Relaxed structures from a DFT study of these cases:
- an N dangling bond (backed by two Si) with S in place of the N near the interface of SiO2 on Si3N4
- an N dangling bond (backed by two Si) near the interface of SiO2 on Si3N4

They can include metastable forms and reference structures, such as a clean host or a free molecule. Learned potentials proposed many of the starting structures, and made any amorphous part.

A periodic cell (H10N80O75SSi97, charge +4), relaxed in r2SCAN:
263
Lattice="11.3 0 0 0 11.3 0 0.0291 0.0511 25.4063" pbc="T T T"
O 6.345 10.189 0.147
Si 6.907 8.659 0.212
N 1.858 6.501 0.324
Si 3.227 9.777 0.267
O 10.571 10.598 0.291
O 9.024 5.872 0.384
N 10.756 7.883 0.39
Si 9.655 2.231 0.613
O 4.992 5.983 0.8
N 4.209 8.41 0.783
N 1.711 9.281 0.878
O 11.06 2.965 0.955
Si 6.11 4.851 1.038
Si 1.156 2.05 1.059
N 3.801 11.179 1.097
N 8.262 3.018 1.218
Si 3.485 3.853 1.31
Si 5.525 10.919 1.286
Si 10.053 6.644 1.357
N 6.29 1.042 1.696
O 2.565 2.567 1.684
N 5.109 3.541 1.732
N 9.311 0.839 1.823
N 6.646 8.004 1.818
Si 10.69 11.107 1.841
Si 1.581 6.165 1.935
Si 7.833 1.53 2.038
N 11.256 5.553 1.971
N 0.681 0.918 2.239
N 2.753 4.987 2.343
Si 5.037 8.418 2.348
N 7.13 5.31 2.386
Si 8.123 3.969 2.607
Si 1.339 9.194 2.567
Si 5.477 2.178 2.699
N 5.205 10.059 2.801
Si 7.432 6.961 2.91
N 9.185 7.137 2.873
H 10.299 9.053 2.884
N 11.014 9.774 2.853
Si 3.763 11.031 2.886
N 1.519 7.555 3.077
N 7.16 2.596 3.439
Si 11.029 4.665 3.404
H 3.657 6.857 3.43
N 2.394 10.205 3.515
N 9.504 3.926 3.596
N 4.324 1.285 3.651
N 0.893 3.46 3.75
N 4.428 7.464 3.664
H 9.711 1.43 3.8
Si 0.696 1.733 3.84
Si 2.409 4.263 3.848
N 10.437 1.363 4.499
Si 9.717 6.795 4.505
N 11.188 6.005 4.643
N 6.845 7.355 4.575
N 2.455 5.685 4.745
Si 1.374 6.929 4.715
N 1.945 1.159 4.921
N 3.443 3.526 5.01
Si 3.513 1.866 5.113
N 8.523 5.637 5.126
Si 5.25 7.163 5.134
Si 1.891 10.726 5.092
S 7.195 2.734 5.194
Si 8.936 4.035 5.233
N 0.33 10.406 5.683
Si 10.293 0.309 5.785
N 9.293 7.842 5.819
Si 7.827 6.904 5.928
Si 3.316 4.981 5.976
N 4.902 5.631 6.032
H 10.762 4.702 6.186
N 1.85 7.708 6.216
N 3.087 10.142 6.226
N 8.911 10.711 6.296
N 10.036 4.05 6.514
H 5.573 10.635 6.482
N 5.055 8.215 6.561
N 4.186 1.512 6.686
Si 3.338 8.524 6.787
Si 9.319 9.108 6.901
Si 4.283 11.107 6.991
N 10.745 0.856 7.32
N 2.29 5.177 7.383
Si 5.828 5.288 7.449
N 7.045 6.552 7.4
Si 0.372 10.635 7.388
N 6.105 3.522 7.695
Si 1.807 6.797 7.74
N 7.702 9.146 7.743
Si 7.989 10.868 7.786
Si 6.35 8.116 7.894
N 6.758 0.798 8.03
N 10.763 9.295 7.961
N 1.648 0.205 8.15
Si 7.306 2.406 8.083
Si 4.603 2.503 8.085
N 0.551 3.177 8.201
Si 10.211 3.764 8.172
N 3.164 7.695 8.33
Si 0.557 1.502 8.399
N 8.906 2.634 8.487
Si 1.93 4.071 8.631
N 4.189 10.807 8.718
N 4.917 5.528 8.848
N 3.223 3.065 8.882
N 0.567 6.947 8.935
N 8.893 11.112 9.22
Si 5.597 0.302 9.32
Si 0.225 8.597 9.314
N 10.172 4.855 9.483
Si 4.293 6.999 9.462
N 5.623 8.121 9.482
Si 2.58 10.956 9.462
Si 9.466 1.383 9.622
H 5.259 4.972 9.627
N 5.081 1.847 9.701
H 9.269 5.015 9.912
N 1.689 9.522 9.87
N 11.138 1.282 9.968
N 1.655 4.799 10.165
Si 0.201 5.722 10.183
N 6.459 10.613 10.34
Si 3.549 2.297 10.451
N 2.421 0.978 10.688
Si 8.046 11.151 10.719
N 10.895 8.68 10.903
Si 5.866 9.097 10.89
N 8.457 1.558 10.975
N 3.825 6.469 11.029
H 8.763 7.077 11.017
Si 0.654 0.866 11.418
Si 2.882 4.999 11.366
Si 1.171 9.191 11.49
N 3.651 3.474 11.714
N 11.121 6.247 11.807
Si 9.929 7.545 11.78
N 4.448 9.148 11.914
O 7.05 8.713 11.954
Si 3.742 7.611 12.331
N 0.961 10.667 12.277
N 8.693 10.749 12.266
N 2.012 7.977 12.394
Si 9.078 1.172 12.526
N 10.782 1.593 12.603
O 2.181 5.39 12.781
O 5.597 4.726 12.926
Si 1.104 6.588 12.943
Si 7.428 9.913 13.039
N 6.077 11.04 13.039
Si 4.519 3.531 13.282
N 9.588 8.16 13.335
Si 4.595 10.229 13.321
O 5.381 2.212 13.565
H 10.225 8.908 13.596
O 3.247 11.098 13.551
O 8.015 1.639 13.675
N 4.657 7.037 13.748
Si 1.68 10.731 13.84
Si 6.02 5.93 13.927
O 7.452 6.741 13.885
Si 6.486 1.135 13.974
Si 0.113 1.897 14.16
O 1.223 3.058 14.171
O 0.777 6.865 14.508
O 0.877 0.545 14.631
O 3.601 3.75 14.626
Si 8.405 7.906 14.559
O 1.479 9.383 14.66
N 7.53 9.403 14.68
N 4.854 9.506 14.893
O 10.25 2.211 15.203
O 6.199 5.137 15.329
Si 4.498 7.871 15.267
Si 2.246 3.277 15.438
O 6.364 0.508 15.477
Si 1.486 7.989 15.473
Si 6.272 10.177 15.688
O 3.018 7.592 15.802
O 9.129 7.749 15.976
O 2.423 1.849 16.233
O 5.63 7.375 16.323
O 1.517 4.35 16.452
Si 6.331 5.942 16.734
Si 10.229 1.992 16.812
O 10.505 5.774 16.832
O 0.798 8.22 16.894
O 8.731 1.545 17.134
O 0.074 0.948 17.241
O 7.824 6.089 17.335
Si 9.31 6.768 17.261
O 6.105 9.935 17.273
Si 1.679 0.885 17.376
Si 0.211 4.652 17.424
O 1.968 10.561 17.454
O 10.584 3.35 17.577
O 5.444 5.126 17.757
Si 1.215 9.253 18.101
O 4.657 2.782 18.365
Si 7.953 1.785 18.524
O 7.255 3.246 18.561
O 6.823 0.687 18.688
O 2.236 1.569 18.736
Si 5.778 3.893 18.738
O 9.672 7.501 18.668
O 11.09 9.713 18.721
Si 5.805 10.768 18.654
O 4.35 0.152 18.781
O 0.613 5.111 18.905
Si 3.803 1.641 19.138
O 2.102 8.401 19.184
Si 9.981 8.852 19.533
O 9.04 1.51 19.681
O 8.562 9.585 19.761
O 6.025 9.836 19.962
O 5.728 4.595 20.188
O 3.859 6.571 20.215
Si 0.752 4.99 20.508
Si 2.526 7.478 20.468
O 3.921 2.114 20.679
O 1.834 3.813 20.757
Si 7.382 9.858 20.849
O 1.338 6.454 20.947
O 10.622 8.758 21.037
Si 4.846 5.605 21.085
Si 8.966 1.008 21.213
O 10.662 4.572 21.303
Si 3.143 3.248 21.517
O 7.674 11.337 21.492
O 10.25 0.095 21.581
O 2.913 8.485 21.7
O 8.957 2.421 22.018
O 3.989 4.556 21.993
O 5.821 6.514 21.992
O 7.302 8.725 22.015
Si 10.85 9.99 22.089
Si 10.043 3.554 22.434
O 1.125 10.303 22.352
O 2.679 2.46 22.835
Si 6.839 7.413 22.842
Si 2.208 9.252 22.915
O 11.272 2.676 23.006
O 8.127 6.52 23.298
O 10.134 9.488 23.461
Si 1.402 2.93 23.659
O 9.336 4.303 23.714
O 1.45 4.612 23.776
O 1.312 8.183 23.767
O 3.704 6.563 23.971
O 3.232 9.88 24.041
Si 8.354 5.37 24.413
N 6.143 7.812 24.385
Si 2.571 5.508 24.536
H 9.579 1.745 24.672
O 1.489 1.888 24.919
O 6.927 4.791 25.014
Si 9.994 9.286 25.034
Si 4.717 7.198 25.088
O 3.41 4.264 25.175
Si 1.115 8.004 25.342
O 8.488 8.921 25.398

A periodic cell (H10N80O75SSi97), relaxed in r2SCAN:
263
Lattice="11.3 0 0 0 11.3 0 0.0291 0.0511 25.4063" pbc="T T T"
O 6.295 10.148 0.104
Si 6.875 8.635 0.228
N 1.811 6.496 0.329
Si 3.213 9.751 0.298
O 10.525 10.596 0.294
O 9.016 5.915 0.352
N 10.724 7.881 0.41
Si 9.707 2.279 0.62
O 4.976 5.957 0.777
N 4.192 8.391 0.803
O 11.144 2.986 0.915
N 1.678 9.284 0.869
Si 1.192 2.026 1.036
Si 6.115 4.842 1.05
N 3.771 11.168 1.074
N 8.367 3.141 1.152
Si 5.507 10.931 1.243
Si 3.485 3.858 1.302
Si 10.022 6.636 1.395
N 6.264 1.068 1.517
O 2.589 2.552 1.654
N 5.093 3.549 1.684
N 9.292 0.91 1.768
N 6.637 7.987 1.821
Si 7.786 1.642 1.926
Si 10.637 11.146 1.851
N 11.228 5.537 1.981
Si 1.548 6.158 1.951
N 0.698 0.897 2.193
N 2.728 4.981 2.328
N 7.134 5.311 2.374
Si 5.042 8.441 2.365
Si 1.315 9.212 2.57
Si 5.546 2.184 2.659
Si 8.081 3.919 2.676
N 10.99 9.794 2.836
N 5.223 10.085 2.775
Si 7.407 6.94 2.937
N 9.164 7.125 2.892
H 10.276 9.078 2.934
Si 3.772 11.046 2.873
N 1.491 7.56 3.075
N 7.115 2.597 3.229
Si 11.011 4.63 3.419
H 3.606 6.952 3.474
N 2.401 10.199 3.506
N 4.342 1.295 3.61
N 9.513 3.88 3.65
N 0.902 3.435 3.728
N 4.418 7.509 3.687
Si 0.737 1.7 3.815
Si 2.407 4.254 3.844
H 9.737 1.736 3.963
N 10.496 1.267 4.428
Si 9.671 6.724 4.529
N 11.175 5.994 4.636
N 6.833 7.372 4.58
N 2.436 5.678 4.734
Si 1.354 6.924 4.723
N 1.987 1.149 4.896
N 3.449 3.53 4.994
Si 3.56 1.868 5.099
N 8.452 5.552 5.101
Si 1.905 10.723 5.098
Si 5.25 7.205 5.16
Si 9.025 4.006 5.353
S 7.836 2.31 5.694
N 0.336 10.416 5.674
Si 10.269 0.314 5.779
Si 7.792 6.83 5.925
N 9.273 7.766 5.857
Si 3.316 4.986 5.968
N 4.881 5.654 6.037
N 1.856 7.702 6.215
N 3.084 10.146 6.243
H 10.836 4.889 6.325
N 8.92 10.663 6.304
H 5.565 10.674 6.458
N 10.143 4.195 6.603
N 5.072 8.264 6.568
N 4.184 1.535 6.701
Si 3.359 8.524 6.803
Si 9.3 9.067 6.912
Si 4.286 11.131 6.992
N 10.732 0.855 7.315
N 2.278 5.165 7.38
N 7.015 6.537 7.41
Si 0.357 10.639 7.377
Si 5.793 5.265 7.461
Si 7.422 2.44 7.723
Si 1.824 6.794 7.744
N 6.064 3.543 7.756
N 7.707 9.138 7.781
Si 7.987 10.871 7.795
Si 6.333 8.118 7.875
N 6.776 0.821 8.034
N 10.767 9.283 7.958
Si 4.659 2.534 8.126
N 1.625 0.204 8.165
Si 10.235 3.775 8.228
N 0.573 3.157 8.273
N 3.159 7.695 8.333
Si 0.523 1.491 8.42
N 8.919 2.703 8.574
Si 1.946 4.06 8.64
N 4.199 10.825 8.724
N 3.247 3.075 8.909
N 4.885 5.546 8.864
N 0.584 6.951 8.95
N 8.891 11.147 9.233
Si 5.632 0.336 9.306
Si 0.234 8.603 9.314
N 10.201 4.876 9.547
Si 4.279 7.017 9.458
N 5.613 8.133 9.488
Si 2.58 10.956 9.458
Si 9.411 1.448 9.646
H 5.247 4.983 9.626
N 5.07 1.836 9.755
N 1.683 9.539 9.893
N 11.094 1.272 9.995
H 9.341 4.865 10.075
N 1.686 4.818 10.177
Si 0.227 5.736 10.2
N 6.458 10.621 10.353
Si 3.545 2.287 10.451
N 2.401 0.978 10.703
Si 8.046 11.157 10.715
N 10.883 8.679 10.902
Si 5.856 9.112 10.88
N 8.426 1.559 11.028
N 3.837 6.489 11.049
H 8.769 7.048 11.051
Si 0.645 0.852 11.402
Si 2.902 5.014 11.368
Si 1.152 9.203 11.488
N 3.654 3.474 11.735
N 11.139 6.239 11.84
Si 9.95 7.535 11.777
N 4.445 9.168 11.934
O 7.023 8.715 11.974
Si 3.74 7.63 12.336
N 0.928 10.665 12.305
N 8.694 10.733 12.272
N 2.009 8 12.42
Si 9.071 1.148 12.538
N 10.771 1.585 12.626
O 2.203 5.402 12.796
O 5.612 4.736 12.935
Si 1.119 6.599 12.946
Si 7.416 9.925 13.036
N 6.071 11.056 13.066
Si 4.53 3.538 13.269
N 9.607 8.153 13.338
Si 4.589 10.241 13.339
H 10.174 8.975 13.53
O 5.409 2.242 13.614
O 3.242 11.128 13.55
O 8.038 1.611 13.729
N 4.645 7.042 13.765
Si 1.681 10.738 13.83
Si 6.006 5.958 13.923
O 7.456 6.744 13.914
Si 6.495 1.134 13.995
Si 0.118 1.888 14.155
O 1.23 3.052 14.17
O 0.806 6.862 14.529
Si 8.41 7.936 14.543
O 3.613 3.755 14.636
O 0.888 0.549 14.66
O 1.508 9.408 14.7
N 7.554 9.431 14.682
N 4.825 9.537 14.921
O 10.284 2.241 15.229
O 6.188 5.153 15.332
Si 4.501 7.906 15.258
Si 2.255 3.283 15.42
O 6.365 0.519 15.508
Si 1.512 7.997 15.471
Si 6.265 10.174 15.66
O 3.032 7.597 15.841
O 9.122 7.764 15.981
O 2.433 1.865 16.245
O 5.625 7.397 16.339
O 1.512 4.348 16.448
Si 6.324 5.967 16.721
Si 10.249 2.006 16.823
O 10.487 5.77 16.828
O 0.804 8.219 16.897
O 8.749 1.557 17.146
Si 9.3 6.78 17.247
O 0.084 0.959 17.273
O 7.817 6.097 17.343
O 6.144 9.936 17.269
Si 1.692 0.89 17.37
Si 0.212 4.663 17.413
O 1.968 10.566 17.472
O 10.593 3.358 17.609
O 5.456 5.136 17.757
Si 1.214 9.25 18.097
O 4.681 2.788 18.357
Si 7.97 1.787 18.533
O 7.273 3.251 18.577
Si 5.829 10.766 18.632
O 6.834 0.698 18.7
O 2.259 1.568 18.734
Si 5.796 3.906 18.733
O 9.672 7.499 18.666
O 11.088 9.708 18.725
O 4.373 0.158 18.766
O 0.62 5.141 18.889
Si 3.826 1.644 19.127
O 2.097 8.408 19.193
Si 9.98 8.845 19.539
O 9.056 1.497 19.687
O 8.562 9.58 19.765
O 6.032 9.845 19.956
O 5.737 4.608 20.181
O 3.85 6.572 20.2
Si 0.754 4.99 20.492
Si 2.519 7.481 20.476
O 3.939 2.124 20.664
O 1.853 3.821 20.704
O 1.332 6.452 20.942
Si 7.381 9.851 20.86
O 10.616 8.746 21.041
Si 4.848 5.62 21.078
Si 8.98 1 21.225
O 10.663 4.561 21.269
Si 3.145 3.257 21.499
O 7.678 11.337 21.49
O 10.254 0.072 21.583
O 2.901 8.471 21.713
O 8.971 2.42 22.01
O 3.992 4.561 21.968
O 5.813 6.54 21.964
O 7.291 8.721 22.015
Si 10.847 9.967 22.117
O 1.126 10.276 22.348
Si 10.052 3.562 22.438
O 2.673 2.47 22.802
Si 6.826 7.408 22.869
Si 2.196 9.222 22.95
O 11.297 2.687 22.965
O 8.115 6.502 23.267
O 10.126 9.472 23.473
Si 1.413 2.945 23.662
O 9.34 4.333 23.679
O 1.444 4.631 23.724
O 1.276 8.164 23.775
O 3.672 6.57 23.976
O 3.223 9.845 24.052
Si 8.342 5.372 24.424
N 6.116 7.791 24.381
Si 2.534 5.525 24.551
H 9.666 1.804 24.667
O 1.518 1.872 24.879
O 6.905 4.811 24.984
Si 4.694 7.195 25.112
Si 9.966 9.28 25.064
O 3.346 4.258 25.159
O 8.447 8.903 25.344
Si 1.079 8.01 25.369

A periodic cell (H10N80O75SSi97, charge +1, net moment 1 μB), relaxed in r2SCAN:
263
Lattice="11.3 0 0 0 11.3 0 0.0291 0.0511 25.4063" pbc="T T T"
O 6.331 10.185 0.146
Si 6.882 8.654 0.231
N 1.835 6.506 0.328
Si 3.221 9.764 0.295
O 10.51 10.61 0.303
O 9.024 5.896 0.363
N 10.736 7.886 0.404
Si 9.651 2.268 0.66
O 4.993 5.964 0.783
N 4.202 8.403 0.803
O 11.086 2.975 0.94
N 1.685 9.293 0.87
Si 1.165 2.043 1.044
Si 6.124 4.843 1.053
N 3.788 11.176 1.09
N 8.286 3.094 1.245
Si 3.491 3.856 1.304
Si 5.515 10.928 1.288
Si 10.035 6.64 1.383
N 6.276 1.058 1.655
O 2.574 2.561 1.653
N 5.105 3.541 1.716
N 9.29 0.889 1.833
N 6.64 8 1.824
Si 1.568 6.166 1.945
Si 10.653 11.13 1.859
Si 7.798 1.596 2.043
N 11.247 5.542 1.964
N 0.692 0.903 2.203
N 2.745 4.985 2.331
N 7.127 5.323 2.39
Si 5.038 8.434 2.368
Si 1.32 9.204 2.567
Si 5.499 2.187 2.722
Si 8.085 3.963 2.715
N 10.995 9.783 2.844
N 5.213 10.073 2.806
Si 7.41 6.962 2.938
N 9.171 7.125 2.886
H 10.281 9.065 2.923
Si 3.763 11.033 2.885
N 1.499 7.558 3.075
N 7.108 2.62 3.388
Si 11.037 4.637 3.396
H 3.637 6.899 3.463
N 2.391 10.199 3.508
N 4.318 1.287 3.643
N 9.538 3.883 3.628
N 0.912 3.434 3.722
N 4.421 7.493 3.683
Si 0.737 1.701 3.822
Si 2.417 4.253 3.843
H 9.741 1.58 3.875
N 10.504 1.274 4.453
Si 9.678 6.726 4.517
N 11.178 5.987 4.622
N 6.839 7.372 4.583
N 2.437 5.674 4.733
Si 1.359 6.922 4.721
N 1.966 1.139 4.914
N 3.447 3.523 5.002
Si 3.528 1.862 5.124
N 8.447 5.54 5.085
Si 1.9 10.706 5.102
Si 5.251 7.201 5.158
Si 9.085 4.029 5.319
S 7.895 2.278 5.602
N 0.337 10.377 5.676
Si 10.292 0.271 5.774
Si 7.795 6.822 5.921
N 9.281 7.745 5.855
Si 3.309 4.984 5.973
N 4.878 5.647 6.026
N 1.848 7.691 6.218
N 3.082 10.124 6.234
H 10.892 4.846 6.306
N 8.92 10.646 6.283
H 5.556 10.66 6.431
N 10.176 4.171 6.577
N 5.068 8.251 6.568
N 4.173 1.514 6.701
Si 3.354 8.504 6.806
Si 9.304 9.049 6.907
Si 4.281 11.106 6.985
N 10.738 0.829 7.306
N 2.266 5.154 7.376
Si 5.788 5.258 7.447
N 7.018 6.517 7.402
Si 0.362 10.609 7.383
Si 7.367 2.408 7.689
N 6.046 3.519 7.688
Si 1.811 6.782 7.748
N 7.701 9.115 7.755
Si 7.975 10.843 7.771
Si 6.329 8.099 7.873
N 6.76 0.797 7.989
N 10.76 9.262 7.956
N 1.635 0.182 8.149
Si 4.633 2.518 8.113
Si 10.241 3.75 8.204
N 0.572 3.135 8.255
N 3.155 7.672 8.332
Si 0.537 1.468 8.407
N 8.9 2.658 8.466
Si 1.936 4.049 8.637
N 4.196 10.803 8.712
N 3.237 3.067 8.9
N 4.89 5.523 8.856
N 0.565 6.931 8.948
N 8.879 11.119 9.2
Si 5.621 0.319 9.289
Si 0.225 8.585 9.318
N 10.192 4.821 9.537
Si 4.28 6.996 9.457
N 5.614 8.113 9.481
Si 2.578 10.936 9.455
Si 9.414 1.409 9.59
H 5.25 4.961 9.62
N 5.068 1.827 9.727
N 1.674 9.523 9.882
N 11.09 1.248 9.966
H 9.286 4.962 9.963
N 1.67 4.798 10.172
Si 0.212 5.71 10.2
N 6.458 10.608 10.323
Si 3.542 2.277 10.446
N 2.396 0.969 10.682
Si 8.041 11.15 10.692
N 10.874 8.671 10.898
Si 5.855 9.101 10.873
N 8.433 1.56 10.969
N 3.829 6.473 11.04
H 8.766 7.038 11.033
Si 0.634 0.845 11.392
Si 2.891 5.002 11.364
Si 1.146 9.194 11.484
N 3.649 3.465 11.722
N 11.127 6.227 11.83
Si 9.94 7.526 11.773
N 4.444 9.158 11.918
O 7.033 8.718 11.954
N 8.69 10.748 12.246
Si 3.736 7.621 12.33
N 0.922 10.661 12.289
N 2.004 7.988 12.405
Si 9.066 1.166 12.5
N 10.768 1.593 12.598
O 2.19 5.391 12.787
O 5.601 4.733 12.93
Si 1.111 6.591 12.941
Si 7.42 9.928 13.022
N 6.07 11.054 13.038
Si 4.521 3.535 13.266
N 9.595 8.151 13.326
Si 4.59 10.238 13.325
H 10.175 8.961 13.527
O 3.24 11.121 13.524
O 5.392 2.232 13.593
O 8.024 1.634 13.676
N 4.637 7.04 13.756
Si 1.679 10.737 13.816
Si 5.998 5.954 13.921
O 7.445 6.745 13.905
Si 6.49 1.136 13.968
Si 0.108 1.891 14.139
O 1.21 3.063 14.167
O 0.799 6.864 14.52
Si 8.4 7.934 14.537
O 0.887 0.555 14.633
O 3.6 3.753 14.623
O 1.501 9.407 14.681
N 7.554 9.435 14.666
N 4.827 9.539 14.905
O 10.261 2.218 15.206
Si 4.497 7.909 15.249
O 6.179 5.152 15.33
Si 2.243 3.286 15.415
O 6.374 0.522 15.48
Si 1.507 8 15.464
Si 6.266 10.181 15.648
O 3.028 7.603 15.829
O 9.117 7.767 15.971
O 2.423 1.866 16.234
O 5.624 7.401 16.327
O 1.511 4.355 16.443
Si 6.32 5.971 16.718
Si 10.238 2.002 16.804
O 10.489 5.781 16.826
O 0.801 8.226 16.889
O 8.74 1.556 17.14
Si 9.296 6.785 17.242
O 0.078 0.96 17.256
O 7.815 6.102 17.336
O 6.14 9.95 17.256
Si 1.685 0.895 17.364
Si 0.206 4.665 17.405
O 1.967 10.572 17.464
O 10.583 3.36 17.578
O 5.452 5.147 17.761
Si 1.214 9.256 18.091
O 4.674 2.797 18.361
Si 7.964 1.795 18.527
O 7.268 3.259 18.571
Si 5.824 10.774 18.624
O 6.829 0.705 18.7
O 2.251 1.576 18.727
Si 5.792 3.914 18.733
O 9.668 7.507 18.661
O 11.091 9.714 18.723
O 4.367 0.165 18.761
O 0.61 5.128 18.888
Si 3.818 1.649 19.123
O 2.098 8.411 19.186
Si 9.98 8.853 19.532
O 9.051 1.509 19.683
O 8.563 9.59 19.761
O 6.029 9.849 19.945
O 5.736 4.611 20.186
O 3.851 6.577 20.207
Si 0.747 4.994 20.489
Si 2.518 7.486 20.47
O 3.925 2.123 20.666
O 1.84 3.823 20.722
Si 7.377 9.859 20.848
O 1.329 6.457 20.934
O 10.614 8.757 21.04
Si 4.846 5.62 21.081
Si 8.973 1.007 21.217
O 10.657 4.571 21.277
Si 3.139 3.257 21.501
O 7.674 11.342 21.487
O 10.25 0.086 21.585
O 2.9 8.48 21.709
O 8.961 2.425 22.012
O 3.988 4.562 21.974
O 5.811 6.536 21.981
O 7.287 8.729 22.009
Si 10.847 9.98 22.108
Si 10.042 3.566 22.432
O 1.125 10.29 22.351
O 2.667 2.473 22.811
Si 6.824 7.422 22.863
Si 2.2 9.236 22.94
O 11.281 2.694 22.98
O 8.114 6.519 23.28
O 10.133 9.486 23.473
Si 1.403 2.951 23.658
O 9.332 4.331 23.686
O 1.449 4.633 23.748
O 1.287 8.173 23.773
O 3.691 6.573 23.978
O 3.225 9.859 24.053
Si 8.345 5.382 24.418
N 6.122 7.817 24.384
Si 2.555 5.525 24.549
H 9.564 1.807 24.706
O 1.49 1.894 24.892
O 6.923 4.797 25.002
Si 4.706 7.203 25.111
Si 9.971 9.285 25.057
O 3.38 4.265 25.164
Si 1.094 8.015 25.361
O 8.458 8.901 25.355
